Relaxed point defects in AgAlZn6Te2S6 (Fmm2)

Each is one defect in a periodic cell, named by the atoms that it adds and removes. Nearby atoms may have rearranged, and its site needn't be the most stable one. Unless it was free, the lattice is the bulk crystal's, which may come from another functional.

One interstitial Zn atom (Ag3Al3S18Te6Zn19, charge +2), loosely relaxed in r2SCAN:
49
Lattice="0 7.9539 -5.5851 0 7.9539 5.5851 11.9898 0 -5.5851" pbc="T T T"
S 9.806 7.964 -9.686
Zn 9.747 5.927 -8.468
Zn 9.744 9.999 -8.47
S 7.984 5.915 -7.003
Te 11.959 5.956 -7.031
S 7.976 10.015 -7.009
Te 11.958 9.978 -7.038
Ag 8.149 7.966 -5.599
Zn 11.945 3.81 -5.539
Zn 8.053 4.16 -5.534
Al 3.991 7.973 -5.476
Zn 8.046 11.769 -5.54
Zn 11.932 12.112 -5.539
S 6.022 3.916 -4.286
S 6.027 12.029 -4.272
S 9.999 3.982 -4.216
S 9.989 11.944 -4.215
S 2.199 7.969 -4.07
S 5.794 7.967 -4.082
S 10.172 7.963 -4.097
Zn 6.218 2.033 -2.863
Zn 2.077 5.747 -2.913
Zn 5.921 5.757 -2.917
Zn 10.239 5.923 -2.884
Zn 10.243 10.001 -2.887
Zn 2.08 10.201 -2.905
Zn 5.917 10.185 -2.906
Zn 6.221 13.917 -2.849
Zn 3.999 7.963 -2.486
S 3.998 5.851 -1.548
Te 8.032 9.98 -1.451
S 3.996 10.078 -1.543
S 0.017 2.059 -1.425
Te 3.997 2.069 -1.449
Te 8.031 5.958 -1.448
S 0.009 13.871 -1.417
Te 4.002 13.875 -1.438
Ag 11.832 7.966 -0.012
Zn 3.999 4.136 0.163
Ag 3.998 7.936 0.191
Al 0.004 7.969 0.196
Al 7.98 7.968 0.197
Zn 3.992 11.799 0.152
S 1.969 4.091 1.312
S 1.964 11.861 1.301
S 1.851 7.967 1.469
S 6.139 7.971 1.477
Zn 1.775 5.97 2.739
Zn 1.772 9.981 2.715

One interstitial Zn atom (Ag3Al3S18Te6Zn19, charge +1, atomic moments summing to 0.6 μB), loosely relaxed in r2SCAN:
49
Lattice="0 7.9539 -5.5851 0 7.9539 5.5851 11.9898 0 -5.5851" pbc="T T T"
S 9.823 7.967 -9.697
Zn 9.761 5.931 -8.479
Zn 9.764 9.998 -8.473
S 7.997 5.916 -7.025
Te 11.968 5.957 -7.029
S 7.992 10.015 -7.028
Te 11.974 9.976 -7.033
Ag 8.086 7.965 -5.573
Zn 11.955 3.803 -5.537
Zn 8.036 4.175 -5.534
Al 3.993 7.972 -5.479
Zn 8.038 11.761 -5.543
Zn 11.949 12.123 -5.535
S 6.037 3.953 -4.252
S 6.041 11.988 -4.257
S 9.995 3.982 -4.226
S 2.137 7.967 -4.153
S 5.857 7.967 -4.166
S 9.991 11.946 -4.224
S 10.161 7.967 -4.109
Zn 6.216 2.039 -2.867
Zn 2.119 5.805 -2.893
Zn 5.869 5.813 -2.899
Zn 10.223 5.927 -2.897
Zn 10.222 10.002 -2.89
Zn 2.121 10.127 -2.897
Zn 5.873 10.121 -2.912
Zn 6.221 13.894 -2.861
Zn 3.997 7.974 -2.471
Te 3.998 2.052 -1.453
S 3.996 5.79 -1.482
Te 8.015 5.962 -1.45
S 4 10.153 -1.489
S 0.001 2.061 -1.443
S 11.983 5.914 -1.439
Te 8.011 9.978 -1.449
Te 4.001 13.892 -1.445
Ag 11.903 7.965 0.014
Zn 3.994 4.102 0.173
Al 0.003 7.968 0.2
Ag 4.001 7.961 0.163
Al 7.986 7.967 0.201
Zn 3.996 11.84 0.174
S 1.954 4.04 1.339
S 1.954 11.902 1.333
S 1.849 7.965 1.472
S 6.145 7.966 1.479
Zn 1.773 5.947 2.727
Zn 1.773 9.988 2.712

One interstitial Al atom (Ag3Al4S18Te6Zn18, charge +3), loosely relaxed in r2SCAN:
49
Lattice="0 7.9539 -5.5851 0 7.9539 5.5851 11.9898 0 -5.5851" pbc="T T T"
S 9.776 7.953 -9.654
Zn 9.737 5.909 -8.461
Zn 9.737 9.995 -8.46
S 7.976 5.887 -6.993
Te 11.941 5.944 -7.01
S 7.976 10.014 -6.991
Te 11.941 9.96 -7.008
Ag 8.374 7.949 -5.725
Zn 11.917 3.805 -5.521
Zn 8.067 4.146 -5.522
Al 3.989 7.949 -5.499
Zn 8.069 11.759 -5.524
Zn 11.918 12.1 -5.521
S 6.03 3.866 -4.269
S 6.033 12.038 -4.268
S 9.991 3.97 -4.197
S 9.991 11.934 -4.196
S 10.197 7.952 -4.062
S 2.241 7.953 -4.007
S 5.745 7.954 -4.014
Zn 2.033 5.669 -2.872
Zn 5.959 5.675 -2.885
Zn 10.247 5.903 -2.879
Zn 10.246 10.001 -2.878
Zn 2.032 10.236 -2.87
Zn 5.961 10.231 -2.883
Zn 6.226 1.989 -2.838
Zn 6.223 13.915 -2.837
Al 3.994 7.953 -2.557
S 3.998 5.927 -1.567
S 3.998 9.979 -1.567
S 0.014 2.062 -1.407
Te 3.995 2.061 -1.434
Te 8.045 5.944 -1.428
Te 8.046 9.962 -1.426
S 0.016 13.841 -1.409
Te 3.995 13.838 -1.433
Ag 11.606 7.95 -0.139
Zn 3.999 4.06 0.232
Ag 3.997 7.943 0.235
Al 0.015 7.95 0.219
Al 7.964 7.951 0.215
Zn 3.997 11.836 0.229
S 1.963 4.085 1.317
S 1.962 11.819 1.319
S 1.865 7.952 1.487
S 6.124 7.952 1.493
Zn 1.768 5.963 2.742
Zn 1.765 9.941 2.743

One interstitial Al atom (Ag3Al4S18Te6Zn18, charge +2, atomic moments summing to 0.5 μB), loosely relaxed in r2SCAN:
49
Lattice="0 7.9539 -5.5851 0 7.9539 5.5851 11.9898 0 -5.5851" pbc="T T T"
S 9.758 7.953 -9.677
Zn 9.728 5.917 -8.465
Zn 9.729 9.989 -8.465
S 7.971 5.885 -6.988
Te 11.947 5.953 -7.044
Te 11.949 9.949 -7.044
S 7.973 10.019 -6.988
Ag 8.339 7.95 -5.707
Zn 11.916 3.832 -5.537
Zn 8.063 4.116 -5.541
Zn 8.063 11.786 -5.54
Zn 11.915 12.068 -5.535
Al 3.993 7.952 -5.34
S 6.044 3.82 -4.308
S 6.042 12.086 -4.311
S 9.987 3.971 -4.204
S 9.987 11.936 -4.203
S 10.218 7.953 -4.086
S 2.27 7.951 -3.859
S 5.718 7.953 -3.858
Zn 2.036 5.632 -2.939
Zn 5.96 5.636 -2.935
Zn 10.259 5.91 -2.883
Zn 10.256 9.996 -2.883
Zn 2.032 10.273 -2.947
Zn 5.96 10.271 -2.936
Zn 6.195 1.992 -2.818
Zn 6.193 13.91 -2.817
Al 3.992 7.958 -2.207
S 3.996 5.606 -1.723
S 3.992 10.305 -1.729
Te 8.045 5.953 -1.461
Te 8.043 9.948 -1.459
Te 3.994 1.998 -1.362
S 0.017 2.066 -1.402
S 0.018 13.835 -1.4
Te 3.996 13.9 -1.356
Ag 11.648 7.951 -0.118
Zn 3.998 4.149 0.139
Zn 4 11.749 0.145
Al 0.051 7.951 0.202
Al 7.932 7.951 0.197
Ag 3.997 7.936 0.295
S 1.949 4.139 1.269
S 1.95 11.769 1.272
S 1.861 7.949 1.521
S 6.129 7.951 1.523
Zn 1.795 5.954 2.767
Zn 1.793 9.946 2.762

S in place of one Ag atom (Ag2Al3S19Te6Zn18, charge +1), loosely relaxed in r2SCAN:
48
Lattice="0 7.9539 -5.5851 0 7.9539 5.5851 11.9898 0 -5.5851" pbc="T T T"
S 9.832 7.954 -9.662
Zn 9.725 5.976 -8.424
Zn 9.722 9.93 -8.421
S 7.959 5.877 -6.986
Te 11.967 5.872 -6.998
S 7.957 10.025 -6.984
Te 11.964 10.039 -7
Ag 7.932 7.947 -5.572
Zn 7.969 4.15 -5.477
Zn 7.971 11.753 -5.48
Zn 11.954 3.775 -5.409
Al 11.984 7.955 -5.413
Zn 11.956 12.14 -5.415
Al 3.995 7.955 -5.331
S 5.983 3.98 -4.19
S 9.974 3.963 -4.167
S 10.11 7.956 -4.178
S 5.986 11.929 -4.19
S 9.977 11.948 -4.17
S 5.861 7.953 -4.098
S 2.213 7.955 -3.973
Zn 5.781 5.921 -2.862
Zn 10.061 5.973 -2.931
Zn 10.06 9.937 -2.931
Zn 5.781 9.985 -2.865
Zn 6.181 2.035 -2.844
Zn 2.217 5.9 -2.795
Zn 2.217 10.013 -2.798
Zn 6.185 13.874 -2.846
S 11.988 6.04 -1.506
S 11.987 9.88 -1.51
Te 3.965 2.009 -1.414
S 4.012 5.885 -1.403
Te 7.979 5.953 -1.384
S 4.012 10.024 -1.406
Te 7.978 9.953 -1.387
Te 3.971 13.9 -1.412
Ag 4.029 7.956 0.024
Zn 4.022 4.145 0.089
Zn 4.021 11.761 0.089
Al 7.979 7.955 0.3
S 1.99 3.945 1.365
S 1.852 7.955 1.414
S 1.989 11.969 1.367
S 6.098 7.956 1.508
Zn 1.858 5.924 2.616
Zn 1.857 9.986 2.61
S 0.545 7.963 4.995

S in place of one Ag atom (Ag2Al3S19Te6Zn18, charge +2, atomic moments summing to 0.7 μB), relaxed in r2SCAN:
48
Lattice="0 7.9539 -5.5851 0 7.9539 5.5851 11.9898 0 -5.5851" pbc="T T T"
S 9.771 7.951 -9.56
Zn 9.74 5.918 -8.399
Zn 9.724 9.968 -8.384
S 7.959 5.874 -6.987
S 7.94 10.035 -6.971
Ag 7.899 7.943 -5.599
Zn 7.957 4.157 -5.47
Zn 7.952 11.763 -5.474
Al 11.984 7.946 -5.449
Zn 11.985 12.041 -5.356
Zn 11.988 3.885 -5.316
Al 4 7.964 -5.284
S 5.986 3.995 -4.178
S 9.967 3.954 -4.175
S 10.094 7.943 -4.236
S 5.985 11.939 -4.177
S 9.974 11.945 -4.19
S 5.88 7.975 -4.075
S 2.211 7.951 -3.97
Zn 10.038 5.974 -2.977
Zn 10.043 9.92 -2.994
Zn 6.175 2.05 -2.844
Zn 2.254 5.913 -2.817
Zn 5.809 5.941 -2.849
Zn 2.258 9.974 -2.8
Zn 5.813 10.001 -2.839
Zn 6.18 13.884 -2.845
S 11.987 6.119 -1.602
Te 3.978 2.001 -1.386
Te 0.006 5.845 -1.437
S 4.03 5.876 -1.405
Te 8.003 5.965 -1.372
Te -0.001 10.045 -1.436
S 4.041 10.031 -1.389
Te 8.017 9.964 -1.374
Te 3.985 13.923 -1.382
S 11.989 7.951 -0.581
Ag 4.09 7.942 -0.014
Zn 4.026 4.147 0.097
Zn 4.027 11.765 0.096
Al 7.975 7.965 0.306
S 1.889 7.948 1.342
S 2.02 3.962 1.406
S 2.009 11.939 1.39
S 6.1 7.97 1.52
Zn 1.944 5.982 2.599
Zn 1.945 9.921 2.588
S -0.001 9.762 3.975

S in place of one Zn atom (Ag3Al3S19Te6Zn17, charge +2), relaxed in r2SCAN:
48
Lattice="0 7.9539 -5.5851 0 7.9539 5.5851 11.9898 0 -5.5851" pbc="T T T"
S 9.859 7.948 -9.745
Zn 9.724 9.995 -8.618
Zn 9.764 5.928 -8.471
S 11.938 2.065 -7.01
S 7.992 5.91 -7.034
Te 11.982 5.97 -7.02
S 8.096 9.988 -7.018
Zn 11.936 3.812 -5.528
Zn 7.966 4.177 -5.533
Ag 7.982 7.934 -5.539
Zn 8.004 11.751 -5.535
Al 3.97 7.893 -5.391
S 6.007 3.957 -4.186
S 9.965 4.009 -4.249
S 2.07 7.699 -4.227
S 5.98 11.923 -4.244
S 9.991 11.935 -4.231
S 5.821 7.919 -4.131
S 10.149 7.99 -4.139
Zn 5.845 9.953 -3.011
Zn 5.805 5.91 -2.86
Zn 10.173 5.948 -2.891
Zn 10.166 10.003 -2.872
Zn 6.23 13.856 -2.889
Zn 6.242 2.024 -2.805
Zn 2.209 5.855 -2.832
S 2.353 9.98 -2.594
S 11.97 5.889 -1.457
Te 4.013 13.83 -1.461
Te 4.005 2.003 -1.386
S 4.011 5.913 -1.446
Te 7.997 5.942 -1.434
Te 0.095 10.011 -1.422
Te 7.929 9.977 -1.44
S 3.926 9.961 -1.339
Zn 3.972 4.186 0.08
Ag 4.027 7.846 0.127
Al 7.978 7.952 0.199
Zn 0.01 12.219 0.161
Al 0.049 7.907 0.272
Zn 3.986 11.887 0.261
S 1.927 4.216 1.253
S 1.974 11.886 1.41
S 1.895 8.015 1.504
S 6.15 7.968 1.497
Zn 1.782 5.987 2.723
Zn 1.776 9.99 2.791
Ag 0.033 7.928 5.548

S in place of one Zn atom (Ag3Al3S19Te6Zn17, charge +1, atomic moments summing to 0.7 μB), relaxed in r2SCAN:
48
Lattice="0 7.9539 -5.5851 0 7.9539 5.5851 11.9898 0 -5.5851" pbc="T T T"
S 9.861 7.964 -9.752
Zn 9.765 10.004 -8.609
Zn 9.754 5.954 -8.473
Te 11.978 5.989 -7.067
S 7.981 5.904 -7.034
S 8.11 9.997 -7.022
Zn 11.943 3.835 -5.581
Zn 7.975 4.171 -5.527
Ag 7.965 7.938 -5.541
Zn 7.988 11.744 -5.513
Al 3.939 7.885 -5.391
S 9.978 4.006 -4.262
S 6.03 3.977 -4.174
S 2.071 7.752 -4.236
S 5.962 11.894 -4.24
S 9.975 11.952 -4.222
S 5.809 7.941 -4.136
S 10.14 7.968 -4.14
Zn 2.22 5.899 -2.903
Zn 5.803 5.937 -2.868
Zn 10.182 5.928 -2.881
Zn 5.787 9.946 -2.946
Zn 10.162 10 -2.895
Zn 6.209 13.829 -2.888
Zn 6.252 2.035 -2.807
S 2.384 10.25 -2.422
S 4.003 5.893 -1.471
S 11.976 5.869 -1.463
Te 4.009 13.826 -1.461
Te 4.013 1.98 -1.412
Te 7.994 5.94 -1.428
Te 0.075 9.99 -1.381
Te 7.934 9.973 -1.443
S 11.929 10.016 -1.448
S 4.01 9.921 -1.21
Zn 3.958 4.155 0.042
Zn 0.004 12.182 0.146
Ag 4.027 7.76 0.177
Al 7.98 7.956 0.204
Zn 4.019 11.831 0.218
Al 0.041 7.89 0.262
S 1.921 4.22 1.18
S 1.988 11.883 1.395
S 1.875 7.995 1.514
S 6.165 7.958 1.513
Zn 1.782 5.936 2.701
Zn 1.779 9.994 2.777
Ag 0.021 7.931 5.542

S in place of one Al atom (Ag3Al2S19Te6Zn18, charge +1), loosely relaxed in r2SCAN:
48
Lattice="0 7.9539 -5.5851 0 7.9539 5.5851 11.9898 0 -5.5851" pbc="T T T"
S 9.818 7.954 -9.758
Zn 9.75 5.938 -8.519
Zn 9.746 9.967 -8.518
S 8.007 5.924 -7.033
S 8.005 9.983 -7.032
S 11.989 13.82 -6.978
Ag 0.002 7.964 -5.575
Zn 11.984 3.88 -5.5
Zn 7.968 4.186 -5.525
Ag 8.076 7.951 -5.515
Zn 7.97 11.723 -5.527
Zn 11.984 12.033 -5.51
Al 4.031 7.954 -5.39
S 11.981 7.962 -5.099
S 9.975 11.922 -4.251
S 5.993 3.982 -4.223
S 9.972 3.985 -4.248
S 2.166 7.952 -4.163
S 5.995 11.927 -4.223
S 5.884 7.955 -4.131
S 10.171 7.955 -3.937
Zn 6.216 2.036 -2.879
Zn 2.235 5.926 -2.935
Zn 5.768 5.925 -2.885
Zn 2.241 9.974 -2.934
Zn 5.77 9.984 -2.884
Zn 6.218 13.872 -2.881
Zn 10.19 5.791 -2.784
Zn 10.189 10.114 -2.787
Te 0.004 5.914 -1.559
Te 0.004 9.997 -1.57
S 3.977 5.928 -1.451
Te 4.018 2.024 -1.427
S 0.001 2.104 -1.398
Te 7.969 5.933 -1.435
S 3.981 9.98 -1.449
Te 7.97 9.98 -1.434
Te 4.017 13.888 -1.432
Zn 4.021 4.194 0.058
Ag 3.93 7.951 0.068
Zn 4.019 11.717 0.057
Al 7.947 7.955 0.191
S 2.011 3.991 1.328
S 2.007 11.914 1.323
S 6.105 7.954 1.464
S 1.812 7.956 1.637
Zn 1.792 5.795 2.79
Zn 1.798 10.107 2.787

S in place of one Al atom (Ag3Al2S19Te6Zn18, charge +2, atomic moments summing to 0.6 μB), loosely relaxed in r2SCAN:
48
Lattice="0 7.9539 -5.5851 0 7.9539 5.5851 11.9898 0 -5.5851" pbc="T T T"
S 9.839 7.954 -9.74
Zn 9.704 5.968 -8.485
Zn 9.708 9.942 -8.489
Te 11.983 5.862 -7.065
Te 11.986 10.077 -7.099
S 11.986 2.075 -7.02
S 7.982 5.916 -7.001
S 7.988 10.001 -7.002
S 11.986 13.832 -7.016
Ag 0.005 7.952 -5.567
Zn 7.959 4.147 -5.532
Ag 8.018 7.962 -5.524
Zn 7.966 11.764 -5.525
Al 4.011 7.955 -5.391
Zn 11.985 12.137 -5.447
S 11.986 7.95 -5.222
S 9.975 3.936 -4.24
S 5.995 3.982 -4.219
S 5.996 11.929 -4.221
S 9.979 11.97 -4.227
S 10.22 7.94 -4.071
S 2.149 7.952 -4.142
S 5.86 7.958 -4.123
Zn 6.215 2.037 -2.88
Zn 5.78 5.923 -2.884
Zn 2.27 5.96 -2.89
Zn 2.269 9.95 -2.901
Zn 5.776 9.988 -2.88
Zn 6.211 13.872 -2.88
Zn 10.19 5.771 -2.82
Zn 10.185 10.117 -2.819
Te 4.007 2.011 -1.457
Te 7.992 5.954 -1.456
Te 7.991 9.958 -1.456
Te 4.008 13.898 -1.454
S 4.005 5.917 -1.42
S 3.997 10.006 -1.42
Zn -0.001 3.766 0.135
Zn 4.03 4.156 0.058
Ag 3.977 7.963 0.056
Zn 4.022 11.759 0.073
Al 7.967 7.955 0.195
S 2.011 3.948 1.347
S 2.002 11.962 1.36
S 1.767 7.943 1.51
S 6.124 7.956 1.469
Zn 1.799 5.778 2.768
Zn 1.801 10.113 2.766

Te in place of one Ag atom (Ag2Al3S18Te7Zn18, charge +3), relaxed in r2SCAN:
48
Lattice="0 7.9539 -5.5851 0 7.9539 5.5851 11.9898 0 -5.5851" pbc="T T T"
Te 11.987 7.956 -11.114
S 9.651 7.956 -9.631
Zn 9.728 5.808 -8.409
Zn 9.729 10.098 -8.408
Te 11.986 5.91 -7.076
Te 11.986 10 -7.072
S 7.966 5.92 -7.012
S 7.965 9.989 -7.011
Zn 7.955 4.197 -5.503
Ag 7.965 7.952 -5.539
Zn 7.954 11.712 -5.504
Zn 11.987 3.914 -5.399
Al 4.146 7.956 -5.424
Al 11.984 7.954 -5.435
Zn 11.987 11.993 -5.398
S 5.99 3.978 -4.221
S 9.984 4.019 -4.209
S 10.139 7.953 -4.165
S 5.99 11.936 -4.22
S 9.984 11.889 -4.209
S 5.903 7.956 -4.08
S 2.33 7.957 -4.05
Zn 6.203 2.053 -2.882
Zn 5.78 5.904 -2.892
Zn 10.054 5.983 -2.936
Zn 10.051 9.923 -2.938
Zn 5.779 10.006 -2.893
Zn 6.203 13.859 -2.88
Zn 2.258 5.807 -2.82
Zn 2.258 10.102 -2.819
Te 4.012 2.043 -1.415
S 4.022 5.925 -1.431
Te 7.967 5.913 -1.414
S 4.023 9.984 -1.429
Te 7.965 9.998 -1.414
Te 4.011 13.868 -1.414
Ag 4.021 7.951 0.049
Zn 4.032 4.198 0.069
Zn 4.032 11.711 0.068
Al 7.837 7.956 0.159
S 2.003 4.018 1.37
S 1.845 7.955 1.416
S 2.003 11.893 1.37
S 6.083 7.957 1.508
Zn 1.935 5.984 2.637
Zn 1.938 9.925 2.634
S 0.002 5.961 4.174
S 0.002 9.949 4.175

Te in place of one Ag atom (Ag2Al3S18Te7Zn18, charge +1), loosely relaxed in r2SCAN:
48
Lattice="0 7.9539 -5.5851 0 7.9539 5.5851 11.9898 0 -5.5851" pbc="T T T"
S 9.656 7.969 -9.58
Zn 9.759 5.794 -8.438
Zn 9.735 10.084 -8.375
S 7.973 5.884 -7.036
Te 11.981 5.919 -7.042
S 7.945 10.007 -6.982
Te 11.988 9.951 -7.013
Ag 8.001 7.925 -5.561
Zn 11.986 12.109 -5.559
Zn 7.958 4.148 -5.533
Zn 7.963 11.754 -5.499
Al 4.083 7.948 -5.425
Al 11.987 7.933 -5.399
Te 0.005 8.552 -5.114
S 9.95 3.953 -4.254
S 6.001 3.977 -4.218
S 10.134 7.896 -4.152
S 5.985 11.927 -4.217
S 9.995 11.886 -4.245
S 5.885 7.957 -4.118
S 2.325 7.988 -3.997
Zn 10.122 9.904 -2.974
Zn 6.203 2.038 -2.876
Zn 5.799 5.917 -2.887
Zn 10.204 5.862 -2.896
Zn 5.785 9.99 -2.879
Zn 6.185 13.865 -2.877
Zn 2.214 5.799 -2.85
Zn 2.25 10.107 -2.788
S 11.977 5.824 -1.516
S 4.007 5.897 -1.461
Te 3.992 2.018 -1.443
Te 7.999 5.926 -1.437
S 4.038 10.017 -1.4
Te 8.005 9.954 -1.444
Te 3.988 13.886 -1.435
Ag 3.989 7.935 0.021
Zn 4.026 4.174 0.06
Zn 4.026 11.759 0.09
Zn 0.004 3.822 0.166
Al 7.894 7.937 0.167
S 2.037 3.982 1.344
S 1.992 11.892 1.339
S 1.855 7.91 1.432
S 6.094 7.953 1.476
Zn 1.871 9.917 2.609
Zn 1.771 5.894 2.702
S 0.001 10.087 4.062

Te in place of one Ag atom (Ag2Al3S18Te7Zn18, charge +2, atomic moments summing to 0.6 μB), loosely relaxed in r2SCAN:
48
Lattice="0 7.9539 -5.5851 0 7.9539 5.5851 11.9898 0 -5.5851" pbc="T T T"
S 9.787 7.956 -9.681
Zn 9.726 5.915 -8.445
Zn 9.726 9.993 -8.444
S 11.956 2.165 -7.089
S 7.965 5.91 -7.013
Te 11.965 5.938 -7.031
S 7.965 9.998 -7.01
Te 11.965 9.974 -7.031
Ag 7.976 7.951 -5.552
Zn 7.954 4.185 -5.507
Zn 7.952 11.729 -5.511
Zn 11.949 3.902 -5.405
Al 4.104 7.953 -5.371
Al 11.982 7.956 -5.388
Zn 11.949 12.009 -5.406
S 5.986 3.983 -4.2
S 9.953 3.978 -4.202
S 5.986 11.926 -4.201
S 9.952 11.934 -4.205
S 5.905 7.955 -4.081
S 10.126 7.956 -4.132
S 2.302 7.954 -3.972
Zn 6.196 2.039 -2.869
Zn 5.778 5.914 -2.87
Zn 10.054 5.948 -2.933
Zn 5.778 9.994 -2.869
Zn 10.051 9.965 -2.936
Zn 6.195 13.869 -2.87
Zn 2.219 5.807 -2.784
Zn 2.219 10.1 -2.784
S 11.958 5.795 -1.5
Te 3.986 2.012 -1.415
S 4.009 5.897 -1.408
Te 7.97 5.936 -1.403
S 4.009 10.009 -1.406
Te 7.971 9.978 -1.401
Te 3.988 13.896 -1.416
Zn 4.034 4.153 0.084
Ag 4.007 7.95 0.059
Zn 4.034 11.754 0.083
Al 7.934 7.956 0.218
S 1.996 3.977 1.349
S 1.997 11.933 1.348
S 1.837 7.954 1.468
S 6.109 7.955 1.498
Zn 1.867 5.917 2.645
Zn 1.867 9.991 2.644
Te 0.41 7.956 5.303

Te in place of one Zn atom (Ag3Al3S18Te7Zn17, charge +2), loosely relaxed in r2SCAN:
48
Lattice="0 7.9539 -5.5851 0 7.9539 5.5851 11.9898 0 -5.5851" pbc="T T T"
Ag 11.969 7.964 -11.13
S 9.834 7.954 -9.721
Zn 9.682 9.996 -8.589
Zn 9.75 5.928 -8.472
Te 11.972 5.98 -7.051
S 11.97 2.073 -6.967
S 7.993 5.909 -7.019
S 8.047 9.995 -6.997
Te 11.938 10.026 -6.999
Zn 11.881 3.867 -5.551
Zn 7.954 4.171 -5.523
Ag 7.988 7.936 -5.528
Zn 8.018 11.752 -5.513
Al 4.036 7.84 -5.411
S 5.99 3.954 -4.187
S 9.95 4.01 -4.232
S 2.122 7.542 -4.227
S 6.01 11.917 -4.22
S 10.008 11.93 -4.216
S 5.843 7.922 -4.109
S 10.152 7.989 -4.13
Te 2.263 9.966 -3.048
Zn 5.806 5.899 -2.857
Zn 10.168 5.948 -2.88
Zn 5.883 9.961 -2.945
Zn 10.209 9.997 -2.856
Zn 6.249 13.866 -2.892
Zn 6.212 2.035 -2.796
Zn 2.223 5.697 -2.78
Te 4.031 13.821 -1.479
S 4.019 5.91 -1.426
Te 7.994 5.94 -1.421
S 11.948 5.921 -1.432
S 4.044 9.971 -1.382
Te 7.99 9.973 -1.424
Te 3.98 1.996 -1.34
Zn 4.051 4.199 0.079
Ag 4.036 7.89 0.123
Al 7.966 7.956 0.207
Zn 3.999 11.814 0.183
Zn 0.013 12.242 0.163
Al 0.032 7.905 0.253
S 1.931 4.334 1.28
S 1.988 11.834 1.376
S 1.886 8.041 1.478
S 6.141 7.975 1.51
Zn 1.767 6.115 2.803
Zn 1.774 9.983 2.794

Te in place of one Zn atom (Ag3Al3S18Te7Zn17, charge +1, atomic moments summing to 0.6 μB), relaxed in r2SCAN:
48
Lattice="0 7.9539 -5.5851 0 7.9539 5.5851 11.9898 0 -5.5851" pbc="T T T"
Ag 11.926 7.969 -11.124
S 9.818 7.958 -9.684
Zn 9.756 5.922 -8.458
Zn 9.734 9.988 -8.47
S 11.973 2.077 -6.968
S 7.989 5.909 -7.006
Te 11.96 5.99 -7.027
S 7.983 10.006 -7
Te 11.915 9.989 -6.971
S 11.95 13.868 -6.993
Zn 11.881 3.87 -5.542
Zn 7.972 4.175 -5.501
Ag 8.011 7.954 -5.527
Zn 8.012 11.747 -5.499
Zn 11.973 12.143 -5.477
Al 4.026 7.861 -5.408
Al 11.962 7.965 -5.344
S 5.979 3.964 -4.201
S 9.953 3.985 -4.205
S 2.111 7.548 -4.249
S 6.002 11.924 -4.222
S 9.991 11.934 -4.2
S 5.85 7.939 -4.118
S 10.126 7.955 -4.078
Te 2.557 9.972 -3.24
Zn 5.809 5.915 -2.879
Zn 10.179 5.917 -2.855
Zn 5.901 9.974 -2.916
Zn 10.212 9.992 -2.858
Zn 6.236 13.86 -2.878
Zn 6.189 2.029 -2.833
Zn 2.196 5.716 -2.782
S 4.021 5.934 -1.457
Te 4.014 13.837 -1.487
Te 3.982 1.999 -1.377
Te 7.988 5.938 -1.411
Te 8.023 9.975 -1.4
S 4.127 9.977 -1.342
Zn 4.054 4.214 0.041
Ag 3.99 7.891 0.137
Al 7.972 7.953 0.226
Zn 3.974 11.815 0.161
S 1.956 4.341 1.235
S 1.974 11.847 1.379
S 1.838 8.029 1.485
S 6.129 7.958 1.5
Zn 1.741 6.089 2.79
Zn 1.771 9.983 2.78

Te in place of one Al atom (Ag3Al2S18Te7Zn18, charge +1), loosely relaxed in r2SCAN:
48
Lattice="0 7.9539 -5.5851 0 7.9539 5.5851 11.9898 0 -5.5851" pbc="T T T"
Ag 11.987 7.954 -11.148
S 9.847 7.954 -9.736
Zn 9.707 5.919 -8.534
Zn 9.705 9.988 -8.535
S 11.985 2.063 -7.028
S 8 5.912 -7.03
S 8.001 9.997 -7.029
Ag 7.894 7.952 -5.571
Zn 7.958 4.2 -5.499
Zn 7.959 11.71 -5.499
Al 4.005 7.955 -5.375
Te 11.983 7.963 -5.278
S 5.987 3.979 -4.203
S 9.976 3.999 -4.247
S 2.134 7.955 -4.153
S 5.987 11.929 -4.202
S 9.979 11.909 -4.248
S 5.83 7.954 -4.091
S 9.818 7.954 -3.908
Zn 2.282 5.912 -2.97
Zn 2.285 9.998 -2.972
Zn 6.211 2.04 -2.866
Zn 5.778 5.917 -2.875
Zn 5.779 9.989 -2.874
Zn 6.209 13.867 -2.867
Zn 10.14 5.854 -2.794
Zn 10.14 10.054 -2.793
Te 0.006 5.793 -1.625
Te 0.007 10.121 -1.631
S 3.982 5.915 -1.457
S 3.982 9.994 -1.455
Te 4.043 2.04 -1.388
Te 7.951 5.909 -1.387
S 11.985 5.896 -1.444
Te 7.951 10.002 -1.387
Te 4.043 13.87 -1.387
Ag 4.093 7.952 0.014
Zn -0.001 3.781 0.101
Zn 4.029 4.197 0.068
Zn 4.026 11.712 0.069
Zn 0 12.129 0.097
Al 7.975 7.956 0.208
S 2.014 4.019 1.331
S 2.01 11.891 1.333
S 6.158 7.955 1.502
S 2.168 7.954 1.674
Zn 1.847 5.858 2.798
Zn 1.847 10.048 2.798
